Relaxed structures from a DFT study of the Cu vacancy on Al-terminated D513 Cu2Al3(0001)

They can include metastable forms and reference structures, such as a clean host or a free molecule. Learned potentials proposed many of the starting structures, and made any amorphous part.

A slab (Al54Cu35), relaxed in r2SCAN with the first 36 atoms held:
89
Lattice="6.1526 -10.6565 0 6.1526 10.6565 0 0 0 24" pbc="T T F"
Cu 6.153 -8.288 6.5
Cu 4.102 -4.736 6.5
Cu 8.203 -4.736 6.5
Cu 2.051 -1.184 6.5
Cu 6.153 -1.184 6.5
Cu 10.254 -1.184 6.5
Cu 4.102 2.368 6.5
Cu 8.203 2.368 6.5
Cu 6.153 5.92 6.5
Al 6.153 -5.92 7.451
Al 4.102 -2.368 7.451
Al 8.203 -2.368 7.451
Al 2.051 1.184 7.451
Al 6.153 1.184 7.451
Al 10.254 1.184 7.451
Al 4.102 4.736 7.451
Al 8.203 4.736 7.451
Al 6.153 8.288 7.451
Al 6.153 -8.288 8.946
Al 4.102 -4.736 8.946
Al 8.203 -4.736 8.946
Al 2.051 -1.184 8.946
Al 6.153 -1.184 8.946
Al 10.254 -1.184 8.946
Al 4.102 2.368 8.946
Al 8.203 2.368 8.946
Al 6.153 5.92 8.946
Cu 6.153 -5.92 9.898
Cu 4.102 -2.368 9.898
Cu 8.203 -2.368 9.898
Cu 2.051 1.184 9.898
Cu 6.153 1.184 9.898
Cu 10.254 1.184 9.898
Cu 4.102 4.736 9.898
Cu 8.203 4.736 9.898
Cu 6.153 8.288 9.898
Al 4.103 -7.104 10.722
Al 8.202 -7.099 10.717
Al 2.052 -3.551 10.722
Al 6.152 -3.552 10.698
Al 0.002 0.001 10.707
Al 4.106 -0.003 10.717
Al 8.204 -0.001 10.717
Al 6.151 3.551 10.732
Al 4.101 7.105 10.717
Cu 6.161 -8.295 11.496
Cu 4.102 -4.736 11.494
Cu 8.206 -4.726 11.494
Cu 2.049 -1.174 11.496
Cu 6.163 -1.187 11.494
Cu 10.264 -1.179 11.488
Cu 4.082 2.357 11.495
Cu 8.207 2.363 11.496
Cu 6.15 5.926 11.496
Al 6.157 -5.901 12.476
Al 4.12 -2.374 12.476
Al 8.241 -2.346 12.494
Al 2.041 1.178 12.539
Al 6.141 1.187 12.479
Al 10.253 1.166 12.49
Al 4.099 4.725 12.479
Al 8.202 4.735 12.484
Al 6.136 8.297 12.49
Al 6.074 -8.248 14.046
Al 2.046 -1.272 14.046
Al 4.089 -4.743 14.086
Al 8.212 -4.708 14.057
Al 6.181 -1.19 14.057
Al 10.316 -1.148 14.117
Al 4.077 2.354 14.087
Al 8.187 2.381 14.081
Al 6.155 5.899 14.081
Cu 6.14 -5.893 14.885
Cu 4.119 -2.392 14.885
Cu 8.217 -2.36 14.906
Cu 6.145 1.184 14.883
Cu 10.224 1.218 14.886
Cu 4.098 4.73 14.882
Cu 8.196 4.732 14.893
Cu 6.166 8.245 14.886
Al 1.85 1.068 15.264
Al 6.165 -3.545 15.515
Al 8.204 0.014 15.525
Al 6.143 3.547 15.513
Al 4.114 7.098 15.525
Al 8.185 -6.984 15.562
Al 4.197 -0.076 15.563
Al 10.233 3.569 15.557
Al 8.207 7.078 15.557

A slab (Al54Cu35), relaxed in r2SCAN with the first 36 atoms held:
89
Lattice="6.1526 -10.6565 0 6.1526 10.6565 0 0 0 24" pbc="T T F"
Cu 6.153 -8.288 6.5
Cu 4.102 -4.736 6.5
Cu 8.203 -4.736 6.5
Cu 2.051 -1.184 6.5
Cu 6.153 -1.184 6.5
Cu 10.254 -1.184 6.5
Cu 4.102 2.368 6.5
Cu 8.203 2.368 6.5
Cu 6.153 5.92 6.5
Al 6.153 -5.92 7.451
Al 4.102 -2.368 7.451
Al 8.203 -2.368 7.451
Al 2.051 1.184 7.451
Al 6.153 1.184 7.451
Al 10.254 1.184 7.451
Al 4.102 4.736 7.451
Al 8.203 4.736 7.451
Al 6.153 8.288 7.451
Al 6.153 -8.288 8.946
Al 4.102 -4.736 8.946
Al 8.203 -4.736 8.946
Al 2.051 -1.184 8.946
Al 6.153 -1.184 8.946
Al 10.254 -1.184 8.946
Al 4.102 2.368 8.946
Al 8.203 2.368 8.946
Al 6.153 5.92 8.946
Cu 6.153 -5.92 9.898
Cu 4.102 -2.368 9.898
Cu 8.203 -2.368 9.898
Cu 2.051 1.184 9.898
Cu 6.153 1.184 9.898
Cu 10.254 1.184 9.898
Cu 4.102 4.736 9.898
Cu 8.203 4.736 9.898
Cu 6.153 8.288 9.898
Al 4.112 -7.11 10.733
Al 6.152 -3.552 10.703
Al 2.051 -3.541 10.733
Al 0.003 0.002 10.711
Al 4.099 0.002 10.711
Al 8.203 0 10.703
Al 2.051 3.549 10.711
Al 6.143 3.546 10.733
Al 4.102 7.104 10.703
Cu 6.175 -8.301 11.505
Cu 4.101 -4.737 11.483
Cu 8.203 -4.732 11.488
Cu 2.051 -1.159 11.505
Cu 6.156 -1.186 11.488
Cu 10.251 -1.186 11.488
Cu 4.079 2.355 11.505
Cu 8.203 2.369 11.483
Cu 6.153 5.92 11.484
Al 6.152 -5.902 12.476
Al 4.117 -2.377 12.476
Al 8.203 -2.368 12.486
Al 6.168 1.176 12.476
Al 10.239 1.175 12.476
Al 8.203 4.736 12.479
Al 4.102 4.754 12.476
Al 6.137 8.28 12.476
Al 2.051 1.184 12.696
Al 6.1 -8.258 14.05
Al 4.1 -4.737 14.073
Al 8.203 -4.706 14.078
Al 2.051 -1.244 14.051
Al 6.178 -1.2 14.077
Al 10.228 -1.199 14.078
Al 4.153 2.397 14.051
Al 8.203 2.37 14.073
Al 6.154 5.92 14.073
Cu 6.148 -5.922 14.888
Cu 4.098 -2.371 14.888
Cu 8.203 -2.368 14.903
Cu 6.152 1.189 14.888
Cu 10.254 1.189 14.888
Cu 4.106 4.734 14.888
Cu 8.203 4.736 14.878
Cu 6.157 8.286 14.888
Al 0.042 0.025 15.338
Al 4.06 0.024 15.339
Al 2.05 3.503 15.338
Al 6.146 -3.556 15.539
Al 8.203 0.007 15.538
Al 6.177 3.567 15.537
Al 10.229 3.567 15.538
Al 4.108 7.101 15.539
Al 8.203 7.075 15.538

A slab (Al54Cu35), relaxed in r2SCAN with the first 36 atoms held:
89
Lattice="6.1526 -10.6565 0 6.1526 10.6565 0 0 0 24" pbc="T T F"
Cu 6.153 -8.288 6.5
Cu 4.102 -4.736 6.5
Cu 8.203 -4.736 6.5
Cu 2.051 -1.184 6.5
Cu 6.153 -1.184 6.5
Cu 10.254 -1.184 6.5
Cu 4.102 2.368 6.5
Cu 8.203 2.368 6.5
Cu 6.153 5.92 6.5
Al 6.153 -5.92 7.451
Al 4.102 -2.368 7.451
Al 8.203 -2.368 7.451
Al 2.051 1.184 7.451
Al 6.153 1.184 7.451
Al 10.254 1.184 7.451
Al 4.102 4.736 7.451
Al 8.203 4.736 7.451
Al 6.153 8.288 7.451
Al 6.153 -8.288 8.946
Al 4.102 -4.736 8.946
Al 8.203 -4.736 8.946
Al 2.051 -1.184 8.946
Al 6.153 -1.184 8.946
Al 10.254 -1.184 8.946
Al 4.102 2.368 8.946
Al 8.203 2.368 8.946
Al 6.153 5.92 8.946
Cu 6.153 -5.92 9.898
Cu 4.102 -2.368 9.898
Cu 8.203 -2.368 9.898
Cu 2.051 1.184 9.898
Cu 6.153 1.184 9.898
Cu 10.254 1.184 9.898
Cu 4.102 4.736 9.898
Cu 8.203 4.736 9.898
Cu 6.153 8.288 9.898
Al 8.198 -7.1 10.687
Al 6.157 -3.558 10.727
Al 2.05 -3.546 10.727
Al 0.004 0.002 10.707
Al 4.108 0.006 10.727
Al 8.203 -0.001 10.692
Al 10.255 3.544 10.709
Al 6.16 3.558 10.71
Al 4.103 7.104 10.692
Cu 6.169 -8.296 11.51
Cu 4.099 -4.744 11.481
Cu 8.21 -4.748 11.488
Cu 2.063 -1.152 11.517
Cu 6.158 -1.193 11.49
Cu 10.259 -1.181 11.481
Cu 4.095 2.393 11.453
Cu 8.199 2.358 11.508
Cu 6.148 5.923 11.499
Al 6.142 -5.924 12.478
Al 4.093 -2.382 12.47
Al 8.211 -2.394 12.474
Al 2.058 1.2 12.535
Al 6.169 1.155 12.473
Al 10.246 1.181 12.485
Al 8.218 4.726 12.475
Al 6.175 8.308 12.476
Al 4.106 4.831 12.586
Al 4.163 2.49 13.872
Al 8.149 -4.806 14.047
Al 6.168 -1.243 14.042
Al 10.266 -1.174 14.034
Al 6.105 -8.243 14.072
Al 4.076 -4.758 14.062
Al 2.086 -1.16 14.112
Al 8.2 2.37 14.103
Al 6.209 5.907 14.053
Cu 6.104 -5.917 14.873
Cu 4.111 -2.421 14.868
Cu 8.215 -2.418 14.885
Cu 6.174 1.147 14.897
Cu 10.242 1.179 14.893
Cu 8.182 4.727 14.9
Cu 6.176 8.281 14.871
Al 2.117 1.413 15.297
Al 4.123 7.045 15.277
Al 2.067 -3.553 15.523
Al 6.137 -3.591 15.537
Al 8.227 -0.052 15.483
Al 12.214 -0.053 15.573
Al 6.161 3.585 15.603
Al 10.233 3.561 15.553
Al 4.257 -0.229 15.713
Cu 4.306 2.114 16.187

A slab (Al54Cu35), relaxed in r2SCAN with the first 36 atoms held:
89
Lattice="6.1526 -10.6565 0 6.1526 10.6565 0 0 0 24" pbc="T T F"
Cu 6.153 -8.288 6.5
Cu 4.102 -4.736 6.5
Cu 8.203 -4.736 6.5
Cu 2.051 -1.184 6.5
Cu 6.153 -1.184 6.5
Cu 10.254 -1.184 6.5
Cu 4.102 2.368 6.5
Cu 8.203 2.368 6.5
Cu 6.153 5.92 6.5
Al 6.153 -5.92 7.451
Al 4.102 -2.368 7.451
Al 8.203 -2.368 7.451
Al 2.051 1.184 7.451
Al 6.153 1.184 7.451
Al 10.254 1.184 7.451
Al 4.102 4.736 7.451
Al 8.203 4.736 7.451
Al 6.153 8.288 7.451
Al 6.153 -8.288 8.946
Al 4.102 -4.736 8.946
Al 8.203 -4.736 8.946
Al 2.051 -1.184 8.946
Al 6.153 -1.184 8.946
Al 10.254 -1.184 8.946
Al 4.102 2.368 8.946
Al 8.203 2.368 8.946
Al 6.153 5.92 8.946
Cu 6.153 -5.92 9.898
Cu 4.102 -2.368 9.898
Cu 8.203 -2.368 9.898
Cu 2.051 1.184 9.898
Cu 6.153 1.184 9.898
Cu 10.254 1.184 9.898
Cu 4.102 4.736 9.898
Cu 8.203 4.736 9.898
Cu 6.153 8.288 9.898
Al 4.107 -7.107 10.715
Al 8.197 -7.101 10.699
Al 2.049 -3.551 10.731
Al 6.157 -3.555 10.715
Al 0.004 0.004 10.694
Al 4.1 0 10.725
Al 8.196 0.004 10.695
Al 6.151 3.554 10.724
Al 4.1 7.099 10.694
Cu 4.089 2.376 11.422
Cu 6.165 -8.297 11.504
Cu 4.104 -4.738 11.483
Cu 8.217 -4.743 11.504
Cu 2.051 -1.173 11.487
Cu 6.151 -1.183 11.5
Cu 10.246 -1.179 11.475
Cu 8.201 2.369 11.501
Cu 6.143 5.914 11.487
Al 6.128 -5.906 12.473
Al 4.118 -2.393 12.474
Al 8.19 -2.352 12.486
Al 6.18 1.168 12.475
Al 10.234 1.188 12.486
Al 8.233 4.734 12.474
Al 6.138 8.297 12.463
Al 2.013 1.159 12.638
Al 4.105 4.781 12.638
Al 4.118 2.358 13.834
Al 6.118 -8.248 14.049
Al 8.151 -4.727 14.048
Al 2.069 -1.252 14.024
Al 6.22 5.938 14.024
Al 4.107 -4.74 14.084
Al 6.127 -1.179 14.107
Al 10.23 -1.17 14.065
Al 8.186 2.387 14.107
Cu 6.197 -5.946 14.907
Cu 4.091 -2.361 14.888
Cu 8.196 -2.379 14.892
Cu 6.101 1.213 14.913
Cu 10.259 1.195 14.892
Cu 8.191 4.741 14.888
Cu 6.16 8.284 14.866
Al 0.07 0.023 15.304
Al 4.116 7.031 15.303
Al 2.171 3.482 15.421
Al 4.089 -7.083 15.538
Al 6.127 -3.552 15.539
Al 3.974 0.007 15.528
Al 8.193 0.005 15.497
Al 6.082 3.659 15.529
Al 2.066 -3.561 15.556
Cu 4.159 2.335 16.181

A slab (Al54Cu35), relaxed in r2SCAN with the first 36 atoms held:
89
Lattice="6.1526 -10.6565 0 6.1526 10.6565 0 0 0 24" pbc="T T F"
Cu 6.153 -8.288 6.5
Cu 4.102 -4.736 6.5
Cu 8.203 -4.736 6.5
Cu 2.051 -1.184 6.5
Cu 6.153 -1.184 6.5
Cu 10.254 -1.184 6.5
Cu 4.102 2.368 6.5
Cu 8.203 2.368 6.5
Cu 6.153 5.92 6.5
Al 6.153 -5.92 7.451
Al 4.102 -2.368 7.451
Al 8.203 -2.368 7.451
Al 2.051 1.184 7.451
Al 6.153 1.184 7.451
Al 10.254 1.184 7.451
Al 4.102 4.736 7.451
Al 8.203 4.736 7.451
Al 6.153 8.288 7.451
Al 6.153 -8.288 8.946
Al 4.102 -4.736 8.946
Al 8.203 -4.736 8.946
Al 2.051 -1.184 8.946
Al 6.153 -1.184 8.946
Al 10.254 -1.184 8.946
Al 4.102 2.368 8.946
Al 8.203 2.368 8.946
Al 6.153 5.92 8.946
Cu 6.153 -5.92 9.898
Cu 4.102 -2.368 9.898
Cu 8.203 -2.368 9.898
Cu 2.051 1.184 9.898
Cu 6.153 1.184 9.898
Cu 10.254 1.184 9.898
Cu 4.102 4.736 9.898
Cu 8.203 4.736 9.898
Cu 6.153 8.288 9.898
Al 4.104 -7.108 10.727
Al 8.204 -7.095 10.704
Al 6.156 -3.548 10.705
Al 10.251 -3.548 10.705
Al 4.116 0.003 10.696
Al 8.204 -0.002 10.719
Al 12.291 0.003 10.696
Al 6.151 3.549 10.727
Al 8.204 7.091 10.714
Cu 2.051 -1.183 11.413
Cu 6.171 -8.297 11.502
Cu 4.111 -4.737 11.501
Cu 8.204 -4.723 11.503
Cu 6.16 -1.181 11.503
Cu 10.247 -1.181 11.503
Cu 4.084 2.359 11.503
Cu 8.204 2.359 11.502
Cu 6.144 5.919 11.501
Al 6.164 -5.926 12.487
Al 4.163 -2.382 12.479
Al 8.204 -2.326 12.518
Al 2.051 1.187 12.521
Al 6.137 1.177 12.492
Al 10.27 1.178 12.492
Al 4.091 4.731 12.487
Al 8.204 4.729 12.473
Al 6.091 8.274 12.478
Al 2.051 -1.281 13.806
Al 6.116 -8.295 14.088
Al 4.09 -4.754 14.07
Al 8.204 -4.701 14.059
Al 6.089 -1.123 14.136
Al 10.32 -1.123 14.136
Al 4.14 2.361 14.088
Al 8.204 2.382 14.075
Al 6.166 5.903 14.07
Cu 6.149 -5.897 14.89
Cu 4.029 -2.363 14.914
Cu 8.204 -2.344 14.917
Cu 6.177 1.223 14.88
Cu 10.23 1.224 14.88
Cu 8.204 4.708 14.883
Cu 4.106 4.76 14.89
Cu 6.227 8.293 14.914
Al 2.052 1.032 15.232
Al 4.106 -7.098 15.542
Al 6.134 -3.528 15.459
Al 8.204 0.033 15.52
Al 6.149 3.559 15.542
Al 4.121 7.129 15.458
Al 8.204 -6.991 15.566
Al 8.205 6.97 15.601
Al 2.05 -1.283 16.379

A slab (Al54Cu35), relaxed in r2SCAN with the first 36 atoms held:
89
Lattice="6.1526 -10.6565 0 6.1526 10.6565 0 0 0 24" pbc="T T F"
Cu 6.153 -8.288 6.5
Cu 4.102 -4.736 6.5
Cu 8.203 -4.736 6.5
Cu 2.051 -1.184 6.5
Cu 6.153 -1.184 6.5
Cu 10.254 -1.184 6.5
Cu 4.102 2.368 6.5
Cu 8.203 2.368 6.5
Cu 6.153 5.92 6.5
Al 6.153 -5.92 7.451
Al 4.102 -2.368 7.451
Al 8.203 -2.368 7.451
Al 2.051 1.184 7.451
Al 6.153 1.184 7.451
Al 10.254 1.184 7.451
Al 4.102 4.736 7.451
Al 8.203 4.736 7.451
Al 6.153 8.288 7.451
Al 6.153 -8.288 8.946
Al 4.102 -4.736 8.946
Al 8.203 -4.736 8.946
Al 2.051 -1.184 8.946
Al 6.153 -1.184 8.946
Al 10.254 -1.184 8.946
Al 4.102 2.368 8.946
Al 8.203 2.368 8.946
Al 6.153 5.92 8.946
Cu 6.153 -5.92 9.898
Cu 4.102 -2.368 9.898
Cu 8.203 -2.368 9.898
Cu 2.051 1.184 9.898
Cu 6.153 1.184 9.898
Cu 10.254 1.184 9.898
Cu 4.102 4.736 9.898
Cu 8.203 4.736 9.898
Cu 6.153 8.288 9.898
Al 6.16 -3.556 10.704
Al 2.052 -3.549 10.729
Al 10.253 -3.548 10.709
Al 4.106 0 10.701
Al 8.207 -0.002 10.703
Al 10.248 3.55 10.717
Al 2.059 3.555 10.692
Al 6.14 3.552 10.731
Al 6.152 10.643 10.703
Cu 6.172 -8.296 11.425
Cu 4.114 -4.749 11.5
Cu 8.206 -4.747 11.509
Cu 2.059 -1.167 11.501
Cu 6.17 -1.191 11.488
Cu 10.247 -1.184 11.514
Cu 4.08 2.361 11.502
Cu 8.186 2.368 11.48
Cu 6.151 5.926 11.491
Al 6.167 -5.89 12.489
Al 4.136 -2.389 12.474
Al 8.222 -2.4 12.508
Al 6.146 1.185 12.478
Al 10.208 1.175 12.46
Al 8.199 4.74 12.471
Al 4.108 4.757 12.486
Al 6.136 8.283 12.477
Al 2.088 1.147 12.636
Al 6.13 -8.274 13.83
Al 2.05 -1.273 14.028
Al 4.109 2.453 14.046
Al 4.097 -4.764 14.088
Al 8.237 -4.829 14.142
Al 6.198 -1.217 14.068
Al 10.278 -1.171 14.125
Al 8.188 2.383 14.057
Al 6.192 5.96 14.077
Cu 6.153 -6.03 14.94
Cu 4.111 -2.389 14.876
Cu 8.224 -2.384 14.916
Cu 6.149 1.188 14.886
Cu 10.271 1.215 14.885
Cu 8.196 4.748 14.875
Cu 4.179 4.77 14.875
Cu 6.188 8.332 14.906
Al 4.065 0.013 15.232
Al 6.162 -3.584 15.473
Al 8.204 0.008 15.502
Al 0.131 0.084 15.463
Al 6.176 3.575 15.529
Al 4.148 7.114 15.525
Al 2.07 -3.57 15.567
Al 10.146 3.567 15.591
Al 6.266 -8.148 16.413

A slab (Al54Cu35), relaxed in r2SCAN with the first 36 atoms held:
89
Lattice="6.1526 -10.6565 0 6.1526 10.6565 0 0 0 24" pbc="T T F"
Cu 6.153 -8.288 6.5
Cu 4.102 -4.736 6.5
Cu 8.203 -4.736 6.5
Cu 2.051 -1.184 6.5
Cu 6.153 -1.184 6.5
Cu 10.254 -1.184 6.5
Cu 4.102 2.368 6.5
Cu 8.203 2.368 6.5
Cu 6.153 5.92 6.5
Al 6.153 -5.92 7.451
Al 4.102 -2.368 7.451
Al 8.203 -2.368 7.451
Al 2.051 1.184 7.451
Al 6.153 1.184 7.451
Al 10.254 1.184 7.451
Al 4.102 4.736 7.451
Al 8.203 4.736 7.451
Al 6.153 8.288 7.451
Al 6.153 -8.288 8.946
Al 4.102 -4.736 8.946
Al 8.203 -4.736 8.946
Al 2.051 -1.184 8.946
Al 6.153 -1.184 8.946
Al 10.254 -1.184 8.946
Al 4.102 2.368 8.946
Al 8.203 2.368 8.946
Al 6.153 5.92 8.946
Cu 6.153 -5.92 9.898
Cu 4.102 -2.368 9.898
Cu 8.203 -2.368 9.898
Cu 2.051 1.184 9.898
Cu 6.153 1.184 9.898
Cu 10.254 1.184 9.898
Cu 4.102 4.736 9.898
Cu 8.203 4.736 9.898
Cu 6.153 8.288 9.898
Al 6.157 -3.561 10.701
Al 2.06 -3.547 10.723
Al 4.096 0.008 10.701
Al 8.205 0.001 10.68
Al 2.055 3.554 10.683
Al 6.144 3.553 10.714
Al 10.248 3.553 10.724
Al 4.098 7.096 10.714
Al 6.15 10.651 10.724
Cu 6.156 -8.287 11.413
Cu 4.123 -4.75 11.497
Cu 8.192 -4.749 11.509
Cu 2.05 -1.159 11.497
Cu 6.16 -1.18 11.47
Cu 10.246 -1.2 11.492
Cu 4.085 2.365 11.509
Cu 8.185 2.369 11.492
Cu 6.165 5.928 11.473
Al 10.173 1.137 12.442
Al 4.108 -2.364 12.463
Al 8.214 -2.373 12.483
Al 6.153 1.196 12.483
Al 8.181 4.736 12.472
Al 4.135 4.756 12.472
Al 6.141 8.269 12.472
Al 6.18 -5.896 12.661
Al 2.086 1.195 12.661
Al 6.03 -8.359 13.804
Al 4.055 -4.741 14.037
Al 2.023 -1.221 14.037
Al 6.189 -1.163 14.03
Al 8.269 -4.74 14.085
Al 10.267 -1.195 14.097
Al 4.132 2.427 14.085
Al 8.201 2.384 14.097
Al 6.159 5.924 14.072
Cu 8.03 -7.205 14.593
Cu 4.085 -2.378 14.856
Cu 8.211 -2.384 14.896
Cu 6.143 1.198 14.896
Cu 10.266 1.191 14.868
Cu 4.107 4.739 14.882
Cu 8.225 4.741 14.888
Cu 6.168 8.305 14.888
Al 6.131 -3.566 15.29
Al 4.078 -0.012 15.29
Al 4.126 -7.059 15.549
Al 0.051 -0.002 15.55
Al 8.2 -0.002 15.513
Al 6.177 3.588 15.537
Al 4.145 7.108 15.537
Al 8.191 7.097 15.542
Al 6.373 -8.161 16.373

A slab (Al54Cu35), relaxed in r2SCAN with the first 36 atoms held:
89
Lattice="6.1526 -10.6565 0 6.1526 10.6565 0 0 0 24" pbc="T T F"
Cu 6.153 -8.288 6.5
Cu 4.102 -4.736 6.5
Cu 8.203 -4.736 6.5
Cu 2.051 -1.184 6.5
Cu 6.153 -1.184 6.5
Cu 10.254 -1.184 6.5
Cu 4.102 2.368 6.5
Cu 8.203 2.368 6.5
Cu 6.153 5.92 6.5
Al 6.153 -5.92 7.451
Al 4.102 -2.368 7.451
Al 8.203 -2.368 7.451
Al 2.051 1.184 7.451
Al 6.153 1.184 7.451
Al 10.254 1.184 7.451
Al 4.102 4.736 7.451
Al 8.203 4.736 7.451
Al 6.153 8.288 7.451
Al 6.153 -8.288 8.946
Al 4.102 -4.736 8.946
Al 8.203 -4.736 8.946
Al 2.051 -1.184 8.946
Al 6.153 -1.184 8.946
Al 10.254 -1.184 8.946
Al 4.102 2.368 8.946
Al 8.203 2.368 8.946
Al 6.153 5.92 8.946
Cu 6.153 -5.92 9.898
Cu 4.102 -2.368 9.898
Cu 8.203 -2.368 9.898
Cu 2.051 1.184 9.898
Cu 6.153 1.184 9.898
Cu 10.254 1.184 9.898
Cu 4.102 4.736 9.898
Cu 8.203 4.736 9.898
Cu 6.153 8.288 9.898
Al 4.103 -7.109 10.718
Al 8.202 -7.104 10.697
Al 6.157 -3.552 10.718
Al 0.003 0.001 10.725
Al 4.102 -0.005 10.714
Al 8.202 0.001 10.708
Al 6.157 3.555 10.714
Al 4.102 7.101 10.725
Al 8.194 7.11 10.737
Cu 4.098 2.37 11.418
Cu 6.173 -8.294 11.485
Cu 8.219 -4.751 11.485
Cu 4.1 -4.736 11.49
Cu 2.05 -1.153 11.508
Cu 6.156 -1.181 11.484
Cu 10.256 -1.185 11.496
Cu 8.203 2.364 11.484
Cu 6.125 5.906 11.508
Al 6.145 -5.916 12.473
Al 4.094 -2.361 12.477
Al 8.215 -2.365 12.472
Al 6.102 1.213 12.499
Al 10.257 1.172 12.472
Al 8.194 4.739 12.477
Al 6.159 8.285 12.482
Al 2.128 1.24 12.567
Al 4.092 4.641 12.567
Cu 4.185 2.319 13.935
Al 6.079 -8.23 14.019
Al 8.116 -4.702 14.018
Al 4.069 -4.718 14.083
Al 2.04 -1.157 14.086
Al 6.188 -1.211 14.052
Al 10.249 -1.181 14.073
Al 8.244 2.35 14.052
Al 6.123 5.915 14.085
Cu 6.114 -5.898 14.876
Cu 8.204 -2.373 14.89
Cu 4.088 -2.342 14.876
Cu 6.245 1.13 14.878
Cu 10.258 1.186 14.89
Cu 8.173 4.735 14.876
Cu 6.143 8.294 14.894
Al 2.127 1.654 15.243
Al 3.733 4.436 15.243
Al 4.183 0.044 15.378
Al 6.155 3.459 15.378
Al 6.14 -10.634 15.519
Al 10.229 -3.553 15.519
Al 6.119 -3.54 15.549
Al 8.234 -0.018 15.545
Al 10.227 3.575 15.549
Al 8.198 7.107 15.507

A slab (Al54Cu35), relaxed in r2SCAN with the first 36 atoms held:
89
Lattice="6.1526 -10.6565 0 6.1526 10.6565 0 0 0 24" pbc="T T F"
Cu 6.153 -8.288 6.5
Cu 4.102 -4.736 6.5
Cu 8.203 -4.736 6.5
Cu 2.051 -1.184 6.5
Cu 6.153 -1.184 6.5
Cu 10.254 -1.184 6.5
Cu 4.102 2.368 6.5
Cu 8.203 2.368 6.5
Cu 6.153 5.92 6.5
Al 6.153 -5.92 7.451
Al 4.102 -2.368 7.451
Al 8.203 -2.368 7.451
Al 2.051 1.184 7.451
Al 6.153 1.184 7.451
Al 10.254 1.184 7.451
Al 4.102 4.736 7.451
Al 8.203 4.736 7.451
Al 6.153 8.288 7.451
Al 6.153 -8.288 8.946
Al 4.102 -4.736 8.946
Al 8.203 -4.736 8.946
Al 2.051 -1.184 8.946
Al 6.153 -1.184 8.946
Al 10.254 -1.184 8.946
Al 4.102 2.368 8.946
Al 8.203 2.368 8.946
Al 6.153 5.92 8.946
Cu 6.153 -5.92 9.898
Cu 4.102 -2.368 9.898
Cu 8.203 -2.368 9.898
Cu 2.051 1.184 9.898
Cu 6.153 1.184 9.898
Cu 10.254 1.184 9.898
Cu 4.102 4.736 9.898
Cu 8.203 4.736 9.898
Cu 6.153 8.288 9.898
Al 6.153 -3.552 10.695
Al 0.013 0.008 10.732
Al 8.199 0.009 10.734
Al 10.257 3.541 10.71
Al 4.107 7.097 10.734
Al 8.195 7.113 10.71
Al 4.099 0.006 10.754
Al 2.055 3.546 10.754
Al 6.144 3.547 10.755
Cu 4.092 2.362 11.436
Cu 6.166 -8.295 11.513
Cu 4.094 -4.741 11.465
Cu 8.209 -4.734 11.463
Cu 2.052 -1.169 11.513
Cu 6.157 -1.181 11.463
Cu 10.265 -1.178 11.477
Cu 8.195 2.365 11.49
Cu 6.145 5.914 11.49
Al 6.146 -5.902 12.47
Al 4.114 -2.383 12.47
Al 8.213 -2.363 12.452
Al 6.053 1.234 12.54
Al 10.254 1.194 12.477
Al 4.095 4.626 12.54
Al 8.197 4.733 12.485
Al 6.161 8.284 12.477
Al 2.126 1.227 12.552
Al 4.085 -4.746 14.049
Al 8.211 -4.693 14.004
Al 6.194 -1.2 14.004
Al 10.261 -1.181 14.028
Al 6.152 -8.258 14.083
Al 2.077 -1.2 14.083
Al 8.206 2.35 14.083
Al 6.138 5.931 14.082
Cu 6.131 -5.893 14.869
Cu 4.115 -2.401 14.869
Cu 8.213 -2.363 14.859
Cu 6.268 1.094 14.932
Cu 10.26 1.199 14.885
Cu 8.166 4.715 14.884
Cu 4.081 4.881 14.932
Cu 6.169 8.286 14.885
Al 2.122 1.226 15.303
Al 5.946 3.433 15.264
Al 6.166 -3.545 15.499
Al 10.237 3.579 15.513
Al 8.218 7.076 15.512
Al 8.222 -6.861 15.572
Al 10.244 -3.456 15.57
Al 4.321 -0.104 15.57
Al 8.282 -0.057 15.57
Al 12.179 -0.073 15.582
